Relaxed point defects in In5SnTeSb3 (C2221)

Each is one defect in a periodic cell, named by the atoms that it adds and removes. Nearby atoms may have rearranged, and its site needn't be the most stable one. Unless it was free, the lattice is the bulk crystal's, which may come from another functional.

One In vacancy (In39Sb24Sn8Te8, charge -2, atomic moments summing to 0.5 μB), relaxed in r2SCAN+rVV10:
79
Lattice="0 0 -13.127 13.0048 0 -6.5635 3.2512 -16.4657 0" pbc="T T T"
Sb 13.082 -11.551 -18.064
Sb 12.992 -4.966 -18.054
In 14.843 -16.434 -16.589
In 11.31 -13.107 -16.498
In 14.652 -9.872 -16.396
In 11.396 -6.581 -16.383
In 7.985 -3.349 -16.309
Te 13.048 -14.803 -14.842
Sb 9.76 -11.471 -14.783
Sb 6.485 -8.266 -14.776
Sn 12.973 -1.649 -14.813
Te 6.362 -14.83 -14.69
Sb 13.019 -8.227 -14.73
Sb 9.761 -4.938 -14.739
Sn 6.451 -1.66 -14.734
In 8.166 -13.173 -13.177
In 8.107 -6.598 -13.157
In 11.481 -3.299 -13.154
In 11.27 -16.459 -13.147
In 14.741 -13.156 -13.096
In 4.855 -9.882 -13.108
In 11.364 -9.849 -13.102
In 1.614 -6.584 -13.138
In 4.899 -3.281 -13.081
Sn 3.514 -15.314 -12.015
Te 3.078 -1.627 -11.572
Sn 9.703 -14.822 -11.527
Sb 6.501 -11.56 -11.521
Sb 13 -11.541 -11.519
Sb 3.249 -8.204 -11.473
Sb 9.747 -8.191 -11.471
Sb 6.498 -4.985 -11.474
Sb 13.054 -4.842 -11.356
Te 9.769 -1.658 -11.428
In 4.74 -13.398 -10.182
In 4.937 -0.108 -9.96
In 11.251 -13.146 -9.947
In 8.119 -9.888 -9.88
In 14.633 -9.905 -9.867
In 4.877 -6.589 -9.805
In 11.406 -6.562 -9.826
In 8.048 -3.358 -9.757
In 1.573 -3.317 -9.796
In 11.582 -0.036 -9.709
Te 6.505 -14.824 -8.262
Sb 3.304 -11.617 -8.331
Te 12.954 -14.762 -8.216
Sb 9.759 -11.483 -8.207
Sb 6.516 -8.258 -8.207
Sb 13.018 -8.262 -8.219
Sb 3.241 -4.944 -8.174
Sb 9.817 -4.907 -8.171
Sn 6.472 -1.658 -8.232
Sn 13.219 -1.185 -7.709
In 11.198 -16.457 -6.569
In 4.854 -9.923 -6.621
In 8.164 -6.592 -6.587
In 4.955 -3.315 -6.6
In 11.542 -3.189 -6.649
In 1.463 -0.001 -6.575
In 8.205 -13.151 -6.525
In 11.418 -9.893 -6.543
In 1.6 -6.532 -6.502
In 14.813 -13.283 -6.448
Sb 6.492 -11.524 -4.952
Sb 3.24 -8.254 -4.951
Sn 3.239 -14.821 -4.885
Sn 9.725 -14.811 -4.89
Sb 9.784 -8.223 -4.918
Sb 6.495 -5.013 -4.923
Te 3.238 -1.65 -4.875
Te 9.671 -1.702 -4.91
In 4.832 -13.151 -3.323
In 8.123 -9.869 -3.326
In 4.846 -6.606 -3.27
In 8.188 -16.374 -3.183
In 1.489 -3.079 -2.945
Sb 3.237 -11.514 -1.628
Sb 3.252 -4.921 -1.616

One interstitial Te atom (In40Sb24Sn8Te9, charge -2), relaxed in r2SCAN+rVV10:
81
Lattice="0 0 -13.127 13.0048 0 -6.5635 3.2512 -16.4657 0" pbc="T T T"
Sb 13.005 -11.494 -18.09
Sb 13.057 -5.143 -18.085
In 11.282 -13.123 -16.535
In 14.612 -9.924 -16.372
In 11.349 -6.63 -16.428
In 7.937 -3.325 -16.374
In 11.382 -0.054 -16.441
Te 6.741 -14.551 -14.882
Sb 9.733 -4.936 -14.861
Te 12.991 -14.748 -14.8
Sb 9.85 -11.385 -14.846
Sb 6.528 -8.261 -14.841
Sb 13.054 -8.178 -14.787
Sn 6.383 -1.628 -14.837
Sn 13.03 -1.619 -14.844
In 11.496 -3.348 -13.313
In 11.165 -16.428 -13.226
In 4.939 -9.889 -13.164
In 11.465 -9.824 -13.16
In 8.145 -6.599 -13.226
In 4.951 -3.371 -13.238
In 8.341 -12.974 -13.108
In 1.743 -6.749 -13.112
In 5.148 -16.241 -13.024
In 14.76 -13.246 -12.974
Te 9.683 -1.752 -11.697
Sn 3.127 -14.901 -11.607
Sb 9.718 -8.28 -11.589
Sb 6.5 -5.027 -11.552
Sn 9.755 -14.748 -11.525
Sb 6.485 -11.57 -11.515
Sb 13.009 -11.524 -11.525
Sb 3.299 -8.374 -11.454
Sb 12.98 -4.95 -11.523
Te 3.31 -1.764 -11.424
In 4.702 -13.21 -9.977
In 11.33 -6.653 -9.978
In 8.328 -16.452 -9.861
In 11.195 -12.997 -9.928
In 14.608 -9.855 -9.906
In 8.046 -9.841 -9.936
In 4.853 -6.615 -9.897
In 8.093 -3.388 -9.894
In 1.472 -3.403 -9.821
In 11.314 -0.197 -9.742
Te 6.51 -14.775 -8.257
Sb 6.455 -8.249 -8.255
Sb 13.011 -8.209 -8.272
Sb 9.719 -5.07 -8.295
Sb 3.299 -4.923 -8.274
Sn 6.7 -1.613 -8.306
Te 12.893 -14.539 -8.249
Sb 3.218 -11.563 -8.176
Sb 9.679 -11.366 -8.231
In 11.879 -3.749 -7.088
Sn 11.896 -0.973 -7.09
In 5.076 -3.267 -6.808
In 11.247 -16.325 -6.584
In 8.167 -13.053 -6.555
In 14.72 -13.046 -6.587
In 4.817 -9.853 -6.613
In 11.405 -9.822 -6.611
In 8.094 -6.629 -6.628
In 1.663 -6.504 -6.597
In 1.581 -0.052 -6.579
Te 3.307 -1.823 -5.123
Sn 9.677 -14.743 -4.973
Sb 6.419 -11.502 -4.975
Sb 3.225 -8.205 -4.972
Sb 9.739 -8.231 -4.978
Sb 6.484 -4.98 -5.019
Te 9.593 -1.611 -4.911
Sn 3.216 -15.041 -4.828
In 4.93 -0.08 -3.502
In 4.755 -13.194 -3.401
In 8.116 -9.892 -3.375
In 4.908 -6.62 -3.353
In 0.88 -3.915 -2.46
Te 1.418 -1.102 -2.342
Sb 3.287 -11.446 -1.716
Sb 3.306 -5.078 -1.635

One interstitial Te atom (In40Sb24Sn8Te9, charge -1, atomic moments summing to 0.5 μB), loosely relaxed in r2SCAN+rVV10:
81
Lattice="0 0 -13.127 13.0048 0 -6.5635 3.2512 -16.4657 0" pbc="T T T"
Sb 13.005 -11.5 -18.085
Sb 13.068 -5.169 -18.041
In 11.276 -13.12 -16.529
In 11.377 -0.111 -16.478
In 14.602 -9.911 -16.378
In 11.325 -6.635 -16.39
In 7.948 -3.327 -16.377
Te 6.756 -14.516 -14.881
Te 12.995 -14.782 -14.833
Sb 9.854 -11.368 -14.842
Sb 6.509 -8.25 -14.84
Sb 13.051 -8.175 -14.769
Sb 9.723 -4.925 -14.825
Sn 6.406 -1.63 -14.834
Sn 13.023 -1.627 -14.838
In 4.953 -3.366 -13.251
In 11.479 -3.32 -13.282
In 11.186 -16.436 -13.213
In 4.929 -9.879 -13.161
In 8.131 -6.606 -13.212
In 8.358 -12.955 -13.099
In 11.464 -9.819 -13.142
In 1.72 -6.779 -13.107
In 5.209 -16.211 -13.028
In 14.755 -13.254 -13.016
Sn 3.101 -14.94 -11.661
Sb 9.705 -8.283 -11.568
Te 9.72 -1.697 -11.624
Sn 9.746 -14.761 -11.534
Sb 6.478 -11.568 -11.524
Sb 13.013 -11.543 -11.539
Sb 6.495 -5.016 -11.547
Sb 12.952 -4.951 -11.502
Sb 3.3 -8.363 -11.442
Te 3.31 -1.75 -11.436
In 4.691 -13.223 -10.026
In 11.177 -12.996 -9.954
In 8.317 -16.442 -9.854
In 14.592 -9.856 -9.921
In 8.033 -9.847 -9.919
In 4.847 -6.598 -9.884
In 11.301 -6.646 -9.942
In 8.08 -3.362 -9.896
In 1.482 -3.388 -9.819
In 11.301 -0.025 -9.731
Te 6.477 -14.777 -8.278
Sb 12.991 -8.229 -8.272
Sb 9.686 -5.047 -8.268
Sb 3.29 -4.914 -8.26
Sn 6.687 -1.602 -8.303
Te 12.841 -14.536 -8.22
Sb 3.214 -11.582 -8.215
Sb 9.675 -11.379 -8.231
Sb 6.448 -8.243 -8.249
Sn 12.037 -1.043 -7.191
In 11.93 -3.865 -7.091
In 5.096 -3.283 -6.812
In 8.163 -13.076 -6.569
In 14.712 -13.038 -6.606
In 4.815 -9.875 -6.631
In 11.392 -9.836 -6.598
In 8.078 -6.638 -6.599
In 1.658 -6.495 -6.58
In 1.582 -0.061 -6.584
In 11.247 -16.374 -6.54
Te 3.336 -1.808 -5.148
Sn 9.678 -14.748 -4.966
Sb 6.431 -11.505 -4.985
Sb 3.221 -8.221 -4.983
Sb 9.738 -8.233 -4.963
Sb 6.471 -4.984 -4.997
Te 9.637 -1.713 -4.963
Sn 3.247 -14.997 -4.854
In 4.941 -0.076 -3.483
In 4.758 -13.16 -3.392
In 8.102 -9.887 -3.366
In 4.874 -6.618 -3.351
In 0.933 -3.843 -2.526
Te 1.501 -1.085 -2.366
Sb 3.276 -11.428 -1.718
Sb 3.276 -5.088 -1.607

One interstitial Sb atom (In40Sb25Sn8Te8, charge +1), relaxed in r2SCAN+rVV10:
81
Lattice="0 0 -13.127 13.0048 0 -6.5635 3.2512 -16.4657 0" pbc="T T T"
Sb 12.932 -11.485 -18.083
Sb 12.938 -5.037 -18.054
In 11.686 -0.179 -16.756
In 11.112 -13.051 -16.504
In 14.612 -9.903 -16.441
In 11.356 -6.633 -16.344
In 7.969 -3.395 -16.289
Te 13.652 -14.024 -15.552
Te 6.578 -14.76 -14.857
Sb 13.023 -8.275 -14.768
Sb 9.718 -11.455 -14.679
Sb 6.484 -8.283 -14.749
Sb 9.73 -4.977 -14.737
Sn 6.516 -1.66 -14.703
Sn 12.987 -1.715 -14.683
Sb 14.169 -16.053 -13.665
In 4.872 -16.459 -13.24
In 4.873 -9.873 -13.069
In 11.358 -9.796 -13.09
In 1.633 -6.602 -13.122
In 8.094 -6.627 -13.128
In 11.385 -3.396 -13.079
In 4.961 -3.333 -13.147
In 8.178 -0.121 -13.091
In 8.219 -13.169 -13.025
In 14.8 -12.803 -12.992
Sn 9.833 -14.886 -11.554
Sn 3.432 -14.771 -11.604
Sb 6.492 -11.557 -11.465
Sb 3.228 -8.232 -11.461
Sb 9.723 -8.203 -11.453
Sb 6.459 -5.038 -11.468
Sb 13.012 -5.042 -11.481
Te 3.218 -1.69 -11.455
Sb 12.918 -11.458 -11.427
Te 9.676 -1.911 -11.233
In 11.23 -13.155 -9.893
In 8.109 -9.881 -9.861
In 5.077 -0.059 -9.896
In 4.806 -13.134 -9.824
In 14.628 -9.86 -9.837
In 4.833 -6.613 -9.805
In 11.373 -6.612 -9.814
In 1.498 -3.417 -9.821
In 11.484 -0.069 -9.816
In 7.944 -3.539 -9.61
Te 6.58 -14.821 -8.237
Te 13.02 -14.779 -8.218
Sb 9.746 -11.462 -8.189
Sb 3.395 -11.321 -8.177
Sb 6.553 -8.195 -8.211
Sb 13.022 -8.224 -8.201
Sb 3.233 -4.932 -8.166
Sn 6.481 -1.701 -8.162
Sn 13.039 -1.682 -8.188
Sb 9.78 -5.032 -8.116
In 11.256 -16.451 -6.609
In 4.786 -16.41 -6.564
In 11.36 -9.795 -6.571
In 1.633 -6.632 -6.58
In 4.938 -3.329 -6.557
In 11.459 -3.334 -6.629
In 8.212 -13.111 -6.499
In 14.678 -13.13 -6.463
In 4.976 -9.731 -6.49
In 8.15 -6.635 -6.499
Sn 9.738 -14.837 -4.961
Sn 3.161 -14.788 -4.928
Sb 6.476 -11.537 -4.921
Sb 3.249 -8.204 -4.881
Sb 6.47 -5.029 -4.899
Te 9.671 -1.751 -4.945
Te 3.212 -1.697 -4.875
Sb 9.732 -8.266 -4.848
In 4.751 -13.094 -3.302
In 8.089 -9.92 -3.26
In 5.056 -0.053 -3.303
In 4.862 -6.606 -3.207
In 1.517 -3.397 -3.202
Sb 3.214 -11.471 -1.585
Sb 3.254 -4.945 -1.597

One interstitial Sb atom (In40Sb25Sn8Te8, charge +3), relaxed in r2SCAN+rVV10:
81
Lattice="0 0 -13.127 13.0048 0 -6.5635 3.2512 -16.4657 0" pbc="T T T"
Sb 13.048 -11.511 -18.058
Sb 13.021 -4.912 -18.041
Sb 13.041 -1.6 -18.022
In 11.247 -13.031 -16.512
In 14.648 -9.86 -16.418
In 11.389 -6.577 -16.372
In 8.054 -3.392 -16.3
In 14.604 -16.192 -16.087
Te 6.672 -14.606 -14.961
Sb 9.776 -11.404 -14.769
Sb 6.494 -8.276 -14.756
Sb 13.04 -8.221 -14.781
Sn 6.517 -1.652 -14.774
Sn 13.029 -1.657 -14.797
Sb 9.74 -5 -14.736
Te 12.825 -14.61 -14.6
In 4.93 -16.202 -13.441
In 4.966 -3.38 -13.25
In 11.435 -3.368 -13.222
In 8.277 -13.045 -13.057
In 4.863 -9.86 -13.089
In 11.41 -9.813 -13.122
In 1.646 -6.588 -13.136
In 8.103 -6.646 -13.125
In 14.718 -13.063 -12.983
In 7.938 -0.031 -13.039
Te 3.181 -1.635 -11.555
Sn 3.26 -14.896 -11.482
Sn 9.708 -14.791 -11.455
Sb 6.49 -11.53 -11.489
Sb 13.005 -11.447 -11.45
Sb 3.251 -8.205 -11.466
Sb 9.751 -8.237 -11.491
Sb 6.482 -4.993 -11.514
Sb 13.01 -4.941 -11.484
Te 9.793 -1.676 -11.488
In 4.83 -13.168 -9.888
In 11.267 -13.079 -9.935
In 8.144 -9.895 -9.865
In 11.401 -6.623 -9.879
In 7.991 -3.309 -9.853
In 8.241 -16.44 -9.798
In 14.752 -16.428 -9.81
In 14.638 -9.859 -9.783
In 4.943 -6.648 -9.846
In 1.731 -3.541 -9.561
Te 12.99 -14.754 -8.253
Sb 9.601 -5.078 -8.339
Te 6.525 -14.76 -8.164
Sb 3.234 -11.529 -8.224
Sb 9.78 -11.458 -8.193
Sb 6.508 -8.314 -8.215
Sb 13.005 -8.209 -8.183
Sn 6.52 -1.658 -8.197
Sn 13.006 -1.668 -8.16
Sb 3.422 -5.102 -8.027
In 11.301 -3.526 -6.806
In 4.781 -16.43 -6.572
In 11.298 -16.445 -6.59
In 4.848 -9.891 -6.585
In 8.099 -6.688 -6.562
In 14.696 -13.175 -6.523
In 8.256 -13.084 -6.487
In 11.413 -9.856 -6.548
In 1.611 -6.648 -6.497
In 5.048 -3.32 -6.548
Sn 9.809 -14.792 -4.953
Sb 6.534 -11.461 -4.955
Sn 3.258 -14.814 -4.916
Sb 3.259 -8.273 -4.897
Sb 9.805 -8.207 -4.919
Sb 6.555 -5.025 -4.898
Te 3.234 -1.692 -4.913
Te 9.84 -1.637 -4.828
In 4.778 -13.034 -3.425
In 5.077 -0.027 -3.366
In 8.14 -9.819 -3.301
In 4.909 -6.652 -3.286
In 1.584 -3.377 -3.18
Sb 3.281 -5.01 -1.662
Sb 3.265 -11.507 -1.602

One interstitial Sb atom (In40Sb25Sn8Te8, charge -1), relaxed in r2SCAN+rVV10:
81
Lattice="0 0 -13.127 13.0048 0 -6.5635 3.2512 -16.4657 0" pbc="T T T"
Sb 12.967 -11.513 -18.031
Sb 13.021 -5.044 -18.01
In 8.232 -3.37 -16.516
In 11.307 -13.135 -16.411
In 14.622 -9.888 -16.433
In 11.376 -6.633 -16.367
In 11.66 -0.032 -16.389
Sn 6.679 -1.734 -14.962
Te 12.998 -14.844 -14.762
Sb 12.998 -8.299 -14.767
Sb 9.752 -11.509 -14.707
Sb 6.508 -8.251 -14.717
Sb 9.767 -4.971 -14.747
Sn 12.989 -1.793 -14.671
In 4.766 -16.32 -13.482
In 5.152 -3.602 -13.536
In 14.677 -13.161 -13.083
In 4.871 -9.872 -13.089
In 11.381 -9.879 -13.083
In 1.602 -6.664 -13.124
In 8.127 -6.597 -13.106
In 11.368 -3.332 -13.078
In 7.86 -0.008 -13.11
In 8.203 -13.195 -13.048
Te 4.031 -1.143 -12.761
Sn 3.385 -14.846 -11.548
Sb 12.989 -11.555 -11.478
Sb 6.516 -11.528 -11.494
Sb 3.254 -8.232 -11.463
Sb 9.778 -8.207 -11.475
Sb 6.487 -4.98 -11.476
Sb 12.992 -5.021 -11.49
Te 9.644 -1.672 -11.432
Sn 9.589 -14.923 -11.344
Sb 2.271 -1.058 -10.524
In 11.24 -13.177 -9.939
In 4.828 -13.137 -9.884
In 8.164 -9.891 -9.887
In 11.461 -0.002 -9.852
In 14.611 -9.917 -9.837
In 4.888 -6.612 -9.83
In 11.382 -6.597 -9.799
In 7.991 -3.34 -9.724
In 7.99 -16.46 -9.597
In 1.588 -3.576 -9.63
Sb 6.524 -8.282 -8.26
Sn 12.99 -1.709 -8.294
Te 13.017 -14.757 -8.203
Sb 3.222 -11.515 -8.218
Sb 9.773 -11.478 -8.201
Sb 12.987 -8.285 -8.201
Sb 9.747 -4.966 -8.177
Sn 6.48 -1.637 -8.166
Sb 3.313 -5.086 -8.061
Te 6.459 -14.584 -7.938
In 11.277 -16.442 -6.573
In 4.849 -9.848 -6.625
In 8.123 -6.659 -6.596
In 5.017 -3.365 -6.583
In 11.552 -3.386 -6.641
In 11.356 -9.865 -6.529
In 1.594 -6.694 -6.532
In 1.437 -0.011 -6.525
In 14.718 -13.134 -6.42
In 8.25 -12.985 -6.375
Te 9.896 -1.654 -5.017
Sn 3.217 -14.79 -4.897
Sn 9.799 -14.768 -4.928
Sb 6.494 -11.357 -4.918
Sb 3.236 -8.299 -4.913
Sb 9.741 -8.234 -4.893
Sb 6.539 -5.053 -4.909
Te 3.269 -1.69 -4.927
In 4.734 -12.974 -3.452
In 4.892 -6.693 -3.299
In 1.566 -3.37 -3.267
In 5.07 -0.012 -3.338
In 8.146 -9.851 -3.217
Te 6.55 -14.581 -1.918
Sb 3.204 -5.094 -1.721
Sb 3.223 -11.479 -1.593

One interstitial Sb atom (In40Sb25Sn8Te8, charge -3), loosely relaxed in r2SCAN+rVV10:
81
Lattice="0 0 -13.127 13.0048 0 -6.5635 3.2512 -16.4657 0" pbc="T T T"
Sb 13.08 -11.482 -18.125
Sb 12.986 -4.978 -18.052
In 14.915 -16.356 -16.531
In 11.431 -13.125 -16.529
In 14.661 -9.838 -16.449
In 11.386 -6.599 -16.401
In 8.111 -3.181 -16.236
Te 13.073 -14.852 -14.962
Sb 9.799 -11.609 -14.756
Sb 6.554 -8.279 -14.781
Sb 12.985 -8.281 -14.793
Sb 9.77 -4.957 -14.762
Sn 12.994 -1.63 -14.803
Sn 6.614 -1.444 -14.663
In 5.021 -3.356 -13.399
In 8.12 -13.435 -13.292
In 14.635 -13.138 -13.244
In 11.502 -3.344 -13.209
In 1.532 -0.049 -13.185
In 11.37 -9.908 -13.101
In 1.579 -6.604 -13.136
In 8.136 -6.611 -13.147
In 4.896 -9.792 -13.043
Sb 11.15 -14.206 -12.231
In 7.221 -0.461 -12.081
Sb 6.634 -11.428 -11.572
Te 3.214 -1.868 -11.591
Sn 3.515 -14.721 -11.52
Sb 13.266 -11.279 -11.536
Sb 9.81 -8.183 -11.496
Sb 3.243 -8.135 -11.472
Sb 13.064 -5 -11.528
Sb 6.521 -4.943 -11.545
Te 9.789 -1.819 -11.425
Sn 8.619 -14.04 -10.626
In 5.161 -0.319 -10.102
In 4.973 -13.008 -9.883
In 8.176 -9.809 -9.877
In 14.835 -9.674 -9.877
In 4.935 -6.549 -9.86
In 11.487 -0.048 -9.852
In 11.711 -12.975 -9.826
In 11.46 -6.598 -9.84
In 1.522 -3.351 -9.77
In 8.091 -3.439 -9.722
Sb 9.76 -11.555 -8.271
Sb 3.289 -11.45 -8.238
Sb 13.031 -8.276 -8.214
Sb 6.544 -8.206 -8.214
Sb 9.797 -5.052 -8.167
Sb 3.266 -4.967 -8.217
Sn 6.524 -1.754 -8.17
Sn 13.012 -1.707 -8.232
Te 13.1 -14.871 -8.064
Te 6.39 -14.819 -8.09
In 11.353 -9.905 -6.596
In 4.914 -9.841 -6.589
In 1.638 -6.642 -6.625
In 4.961 -3.378 -6.593
In 11.455 -3.352 -6.644
In 4.624 -16.436 -6.491
In 8.164 -13.182 -6.547
In 14.854 -13.116 -6.494
In 8.128 -6.607 -6.505
In 7.962 -0.043 -6.528
Sb 6.542 -11.483 -4.962
Sb 3.423 -8.083 -4.971
Te 3.221 -1.705 -4.958
Sn 3.073 -14.754 -4.943
Sn 9.785 -14.755 -4.939
Sb 9.777 -8.249 -4.908
Sb 6.62 -4.868 -4.856
Te 9.838 -1.636 -4.93
In 4.703 -13.053 -3.485
In 5.069 -0.07 -3.388
In 8.202 -9.935 -3.263
In 5.032 -6.543 -3.26
In 1.574 -3.382 -3.222
Te 6.363 -14.929 -1.967
Sb 3.251 -5.041 -1.672
Sb 3.319 -11.406 -1.65

One interstitial Sb atom (In40Sb25Sn8Te8, charge +2, atomic moments summing to 0.5 μB), loosely relaxed in r2SCAN+rVV10:
81
Lattice="0 0 -13.127 13.0048 0 -6.5635 3.2512 -16.4657 0" pbc="T T T"
Sb 13.044 -11.526 -18.063
Sb 13.017 -4.918 -18.051
Sb 13.02 -1.581 -18.033
In 11.24 -13.037 -16.503
In 14.647 -9.868 -16.428
In 11.393 -6.572 -16.378
In 8.017 -3.386 -16.32
In 14.552 -16.287 -16.171
Te 6.653 -14.642 -14.924
Sb 9.767 -11.402 -14.766
Sb 6.493 -8.267 -14.756
Sb 13.04 -8.227 -14.787
Sb 9.738 -4.98 -14.756
Sn 6.519 -1.667 -14.769
Sn 13.023 -1.653 -14.795
Te 12.846 -14.635 -14.637
In 4.993 -16.302 -13.341
In 5.008 -3.368 -13.215
In 11.446 -3.366 -13.222
In 8.277 -13.06 -13.057
In 4.872 -9.863 -13.087
In 11.417 -9.82 -13.122
In 1.646 -6.586 -13.138
In 8.125 -6.639 -13.135
In 7.939 -0.026 -13.053
In 14.72 -13.08 -12.996
Sn 3.263 -14.907 -11.48
Sn 9.76 -14.758 -11.454
Sb 6.489 -11.544 -11.485
Sb 13.028 -11.443 -11.458
Sb 3.254 -8.208 -11.47
Sb 9.759 -8.239 -11.493
Sb 6.509 -5.014 -11.506
Sb 13.01 -4.953 -11.481
Te 3.386 -1.662 -11.489
Te 9.792 -1.676 -11.488
In 4.82 -13.179 -9.879
In 11.304 -13.058 -9.925
In 8.143 -9.895 -9.872
In 11.397 -6.624 -9.868
In 8.324 -16.432 -9.81
In 14.757 -16.429 -9.814
In 14.652 -9.849 -9.791
In 4.929 -6.636 -9.841
In 8.005 -3.32 -9.841
In 1.734 -3.461 -9.645
Sb 9.641 -5.048 -8.311
Te 6.538 -14.783 -8.186
Te 12.979 -14.776 -8.237
Sb 3.238 -11.522 -8.219
Sb 9.772 -11.463 -8.191
Sb 6.513 -8.301 -8.22
Sb 13.009 -8.218 -8.183
Sn 6.518 -1.674 -8.196
Sn 13.012 -1.656 -8.158
Sb 3.376 -5.065 -8.073
In 11.282 -3.444 -6.742
In 4.78 -16.433 -6.574
In 11.212 -16.431 -6.587
In 4.848 -9.873 -6.585
In 8.108 -6.666 -6.57
In 5.023 -3.33 -6.563
In 14.701 -13.195 -6.523
In 8.22 -13.077 -6.491
In 11.407 -9.859 -6.545
In 1.616 -6.637 -6.515
Sn 3.265 -14.812 -4.914
Sn 9.764 -14.765 -4.947
Sb 6.512 -11.453 -4.948
Sb 3.259 -8.254 -4.9
Sb 9.799 -8.203 -4.919
Sb 6.528 -5.034 -4.907
Te 3.232 -1.696 -4.904
Te 9.64 -1.652 -4.888
In 4.782 -13.046 -3.404
In 8.132 -9.814 -3.305
In 4.893 -6.635 -3.274
In 5.08 -0.032 -3.35
In 1.571 -3.38 -3.166
Sb 3.262 -11.505 -1.597
Sb 3.29 -4.985 -1.633

One interstitial Sb atom (In40Sb25Sn8Te8, charge -2, atomic moments summing to 0.5 μB), loosely relaxed in r2SCAN+rVV10:
81
Lattice="0 0 -13.127 13.0048 0 -6.5635 3.2512 -16.4657 0" pbc="T T T"
Sb 13.073 -11.478 -18.118
Sb 12.999 -4.988 -18.043
In 14.901 -16.383 -16.5
In 11.452 -13.12 -16.5
In 14.652 -9.831 -16.454
In 11.383 -6.601 -16.395
In 8.127 -3.269 -16.337
Te 6.562 -14.8 -14.863
Te 13.098 -14.828 -14.895
Sb 9.834 -11.466 -14.832
Sb 13.006 -8.259 -14.789
Sb 6.524 -8.243 -14.756
Sb 9.767 -4.961 -14.764
Sn 6.573 -1.609 -14.775
Sn 13.015 -1.636 -14.791
In 4.98 -3.422 -13.389
In 14.708 -13.138 -13.199
In 1.577 -6.609 -13.153
In 11.503 -3.348 -13.216
In 1.599 -0.009 -13.178
In 8.271 -13.132 -13.149
In 11.407 -9.872 -13.106
In 4.856 -9.788 -13.08
In 8.125 -6.586 -13.127
Sb 10.96 -14.213 -12.443
In 7.351 -0.549 -12.326
Te 3.228 -1.891 -11.605
Sn 3.453 -14.756 -11.531
Sb 6.531 -11.453 -11.542
Sb 13.168 -11.41 -11.516
Sb 9.804 -8.188 -11.505
Sb 3.248 -8.132 -11.47
Sb 13.059 -5.004 -11.536
Sb 6.529 -4.923 -11.512
Te 9.811 -1.814 -11.397
Sn 8.506 -14.164 -10.388
In 5.415 -0.499 -10.34
In 4.891 -13.066 -9.852
In 11.45 -13.023 -9.892
In 8.175 -9.847 -9.913
In 14.778 -9.773 -9.893
In 4.944 -6.553 -9.854
In 11.475 -6.623 -9.85
In 1.536 -3.363 -9.761
In 11.488 -0.004 -9.816
In 8.107 -3.435 -9.667
Te 13.015 -14.799 -8.152
Sb 9.715 -11.509 -8.214
Sb 3.277 -11.426 -8.231
Sb 13.039 -8.303 -8.223
Sb 6.551 -8.239 -8.244
Sb 3.284 -4.962 -8.207
Sb 9.859 -5.043 -8.173
Sn 13.045 -1.659 -8.217
Te 6.398 -14.77 -8.064
Sn 6.521 -1.739 -8.149
In 11.363 -9.886 -6.583
In 4.922 -9.841 -6.585
In 1.658 -6.631 -6.622
In 8.155 -6.613 -6.577
In 4.952 -3.357 -6.582
In 11.497 -3.323 -6.63
In 7.951 -0.002 -6.551
In 4.642 -16.44 -6.485
In 8.14 -13.147 -6.49
In 14.809 -13.122 -6.506
Sb 3.369 -8.145 -4.966
Sn 3.155 -14.752 -4.884
Sn 9.798 -14.73 -4.924
Sb 6.527 -11.455 -4.916
Sb 9.779 -8.214 -4.93
Sb 6.595 -4.934 -4.918
Te 3.242 -1.669 -4.924
Te 9.826 -1.624 -4.947
In 4.797 -13.085 -3.383
In 8.167 -9.838 -3.285
In 4.988 -6.571 -3.292
In 5.09 -0.014 -3.345
In 1.551 -3.356 -3.241
Sb 3.22 -5.054 -1.711
Sb 3.305 -11.437 -1.645

One interstitial Sn atom (In40Sb24Sn9Te8, charge -2), loosely relaxed in r2SCAN+rVV10:
81
Lattice="0 0 -13.127 13.0048 0 -6.5635 3.2512 -16.4657 0" pbc="T T T"
Sb 12.997 -11.344 -18.076
Sb 13.02 -4.952 -18.061
In 11.274 -13.019 -16.639
In 14.746 -16.443 -16.45
In 14.622 -9.798 -16.402
In 11.392 -6.599 -16.437
In 8.034 -3.351 -16.326
Te 12.968 -14.653 -15.061
Te 6.509 -14.765 -14.788
Sb 9.806 -11.458 -14.786
Sb 6.498 -8.269 -14.78
Sb 13.018 -8.171 -14.766
Sb 9.736 -5.025 -14.808
Sn 12.923 -1.661 -14.758
Sn 6.493 -1.661 -14.75
In 8.107 -6.631 -13.156
In 11.469 -3.473 -13.234
In 4.965 -3.343 -13.157
In 4.75 -16.419 -13.135
In 8.257 -13.105 -13.102
In 14.743 -13.106 -13.139
In 4.864 -9.843 -13.096
In 11.387 -9.792 -13.133
In 1.618 -6.583 -13.148
In 8.07 -0.094 -13.108
Sn 13.007 -14.933 -11.509
Sn 3.303 -14.78 -11.453
Sb 6.524 -11.499 -11.518
Sb 13.012 -11.418 -11.509
Sb 3.237 -8.194 -11.482
Sb 9.748 -8.191 -11.48
Sb 6.467 -5.05 -11.485
Sb 13.051 -5.003 -11.493
Te 9.737 -2.107 -11.453
Te 3.229 -1.681 -11.492
Sn 9.671 -14.814 -11.446
In 4.842 -13.108 -9.9
In 11.284 -13.107 -9.868
In 8.13 -9.861 -9.872
In 11.436 -0.096 -9.852
In 14.632 -9.823 -9.844
In 4.836 -6.599 -9.805
In 11.386 -6.572 -9.848
In 1.506 -3.313 -9.757
In 5.012 -0.069 -9.812
In 8.026 -3.529 -9.718
Te 6.499 -14.821 -8.21
Sb 9.73 -11.47 -8.183
Sb 3.279 -11.431 -8.232
Sb 6.495 -8.252 -8.215
Sb 13.005 -8.185 -8.226
Sb 3.25 -4.912 -8.189
Sn 6.597 -1.685 -8.211
Sn 13.028 -1.643 -8.202
Sb 9.779 -5.03 -8.12
Te 13.053 -14.689 -7.959
In 11.358 -9.791 -6.601
In 1.669 -6.6 -6.561
In 4.991 -3.302 -6.632
In 11.47 -3.321 -6.633
In 1.474 -0.033 -6.581
In 11.276 -16.456 -6.528
In 8.177 -13.153 -6.504
In 4.892 -9.854 -6.531
In 8.113 -6.65 -6.542
In 14.719 -13.053 -6.349
Sn 3.322 -14.789 -4.93
Sn 9.726 -14.807 -4.939
Sb 6.495 -11.524 -4.913
Sb 3.286 -8.206 -4.901
Sb 9.743 -8.241 -4.899
Sb 6.506 -4.972 -4.932
Te 3.257 -1.674 -4.907
Te 9.752 -1.708 -4.908
In 8.264 -16.452 -3.271
In 4.75 -13.072 -3.289
In 8.132 -9.894 -3.29
In 4.904 -6.584 -3.258
In 1.546 -3.34 -3.214
Sb 3.207 -11.447 -1.583
Sb 3.265 -4.944 -1.635
